Relaxed structures: Al0.625Ga0.375N/Al0.75Ga0.25N on Al0.625Ga0.375N(0001)

Each layer is strained to the substrate's lattice, and an alloy is one quasirandom cell.

A superlattice of the two layers (Al35Ga13N48), relaxed in r2SCAN:
96
Lattice="6.264 0 0 -3.132 5.4248 0 0 0 30.2364" pbc="T T T"
N 1.565 0.904 0.633
N 4.699 0.904 0.632
N 3.132 3.615 0.646
N 0 3.614 0.707
Al 0 1.794 1.243
Al 3.132 1.801 1.229
Al -1.572 4.529 1.239
Al 1.572 4.529 1.239
N -0.001 1.762 3.143
N 3.132 1.765 3.135
N -1.57 4.566 3.129
N 1.569 4.566 3.129
Ga -0.001 3.615 3.749
Al 1.566 0.909 3.762
Al 4.697 0.909 3.762
Ga 3.131 3.613 3.755
N 1.566 0.944 5.674
N 4.697 0.944 5.674
N -0.001 3.582 5.701
N 3.131 3.582 5.705
Al 0 1.805 6.292
Al 3.131 1.805 6.295
Ga -1.566 4.528 6.321
Ga 1.565 4.527 6.321
N 0 1.849 8.192
N 3.131 1.849 8.194
N -1.566 4.485 8.286
N 1.565 4.485 8.286
Ga 1.565 0.916 8.857
Ga 4.698 0.916 8.856
Al 0 3.61 8.863
Al 3.132 3.61 8.863
N 1.565 0.91 10.817
N 4.698 0.91 10.816
N 0 3.608 10.77
N 3.132 3.609 10.77
Al -0.001 1.81 11.388
Al 3.132 1.81 11.386
Al -1.566 4.517 11.359
Al 1.566 4.517 11.358
N -0.001 1.77 13.287
N 3.132 1.769 13.283
N -1.566 4.558 13.253
N 1.565 4.558 13.253
Al 1.567 0.904 13.888
Al 4.697 0.904 13.89
Ga 0 3.618 13.903
Ga 3.132 3.616 13.899
N 1.568 0.902 15.793
N 4.696 0.902 15.797
N 0 3.617 15.863
N 3.132 3.614 15.856
Al 0.001 1.795 16.398
Al 3.131 1.798 16.407
Al -1.569 4.53 16.412
Al 1.569 4.528 16.416
N 0.002 1.76 18.295
N 3.13 1.802 18.315
N -1.601 4.546 18.3
N 1.601 4.543 18.308
Al 1.567 0.902 18.918
Al 4.698 0.906 18.909
Ga -0.003 3.613 18.907
Al 3.135 3.613 18.899
N 1.566 0.901 20.828
N 4.7 0.941 20.809
N 3.169 3.597 20.797
N -0.033 3.597 20.857
Al 0.002 1.803 21.422
Al 3.132 1.81 21.408
Al -1.571 4.52 21.429
Ga 1.574 4.519 21.437
N 0.001 1.846 23.316
N 3.132 1.85 23.305
N -1.569 4.481 23.336
N 1.568 4.482 23.397
Ga 1.569 0.905 23.956
Ga 4.695 0.913 23.965
Al -0.007 3.614 23.961
Al 3.139 3.612 23.963
N 1.569 0.905 25.918
N 4.695 0.908 25.924
N -0.003 3.614 25.871
N 3.135 3.61 25.866
Al 0 1.811 26.478
Al 3.132 1.814 26.489
Al -1.568 4.515 26.47
Al 1.569 4.514 26.462
N 0.001 1.77 28.369
N 3.131 1.81 28.39
N -1.601 4.536 28.365
N 1.601 4.536 28.361
Al 1.566 0.903 28.971
Al 4.698 0.903 28.969
Ga 0.001 3.615 28.989
Al 3.131 3.615 28.98

A superlattice of the two layers (Al32Ga16N48), relaxed in r2SCAN:
96
Lattice="6.264 0 0 -3.132 5.4248 0 0 0 30.2364" pbc="T T T"
N -0.001 1.76 0.618
N 3.132 1.763 0.611
N -1.57 4.565 0.605
N 1.568 4.564 0.663
Al 1.566 0.908 1.239
Ga -0.008 3.61 1.236
Ga 3.138 3.608 1.242
Al 4.697 0.915 1.25
N 1.566 0.944 3.149
N 4.697 0.948 3.156
N -0.003 3.581 3.181
N 3.134 3.58 3.185
Al 0 1.805 3.772
Al 3.131 1.805 3.775
Ga -1.566 4.528 3.8
Ga 1.565 4.527 3.794
N 0 1.849 5.666
N 3.131 1.848 5.668
N -1.566 4.485 5.758
N 1.566 4.485 5.754
Ga 1.565 0.916 6.327
Ga 4.698 0.915 6.325
Al 0 3.611 6.332
Al 3.131 3.611 6.332
N 0 3.61 8.235
N 3.132 3.61 8.235
N 1.565 0.911 8.279
N 4.698 0.91 8.278
Al 0 1.81 8.847
Al 3.132 1.81 8.844
Al -1.566 4.519 8.822
Al 1.566 4.519 8.822
N 0 1.769 10.737
N 3.132 1.768 10.732
N -1.566 4.56 10.714
N 1.566 4.561 10.714
Al 1.567 0.909 11.341
Al 4.697 0.909 11.343
Ga 3.132 3.613 11.346
Ga 0 3.615 11.351
N 1.568 0.948 13.245
N 4.696 0.947 13.249
N 0.001 3.579 13.3
N 3.132 3.576 13.291
Al 0.001 1.795 13.875
Al 3.131 1.798 13.884
Ga -1.569 4.535 13.891
Ga 1.569 4.533 13.896
N 0.002 1.758 15.775
N 3.13 1.801 15.797
N -1.601 4.544 15.839
N 1.601 4.541 15.848
Al 1.567 0.908 16.415
Al 4.698 0.911 16.407
Ga -0.003 3.604 16.411
Al 3.136 3.605 16.408
N 1.566 0.904 18.323
N 4.7 0.945 18.303
N 3.168 3.593 18.298
N -0.033 3.594 18.356
Al 0.002 1.803 18.92
Al 3.132 1.81 18.906
Al -1.571 4.519 18.92
Ga 1.574 4.52 18.926
N 0 1.845 20.808
N 3.132 1.849 20.796
N -1.569 4.481 20.822
N 1.568 4.482 20.883
Ga 1.569 0.904 21.441
Al -0.006 3.614 21.445
Al 3.138 3.613 21.447
Ga 4.695 0.912 21.453
N 3.135 3.611 23.346
N 1.569 0.905 23.395
N 4.695 0.908 23.405
N -0.003 3.614 23.35
Al -1.569 4.516 23.945
Al 1.569 4.514 23.943
Al 0.002 1.81 23.953
Al 3.13 1.814 23.965
N 0.003 1.769 25.837
N -1.601 4.539 25.835
N 1.6 4.535 25.839
N 3.129 1.81 25.858
Al 1.566 0.904 26.444
Al 4.697 0.907 26.434
Al 3.134 3.613 26.447
Ga -0.003 3.613 26.454
N 1.566 0.905 28.346
N 4.699 0.947 28.325
N 3.168 3.595 28.341
N -0.034 3.594 28.401
Al 3.131 1.802 28.943
Al 0.001 1.794 28.956
Al -1.572 4.53 28.952
Ga 1.573 4.531 28.957
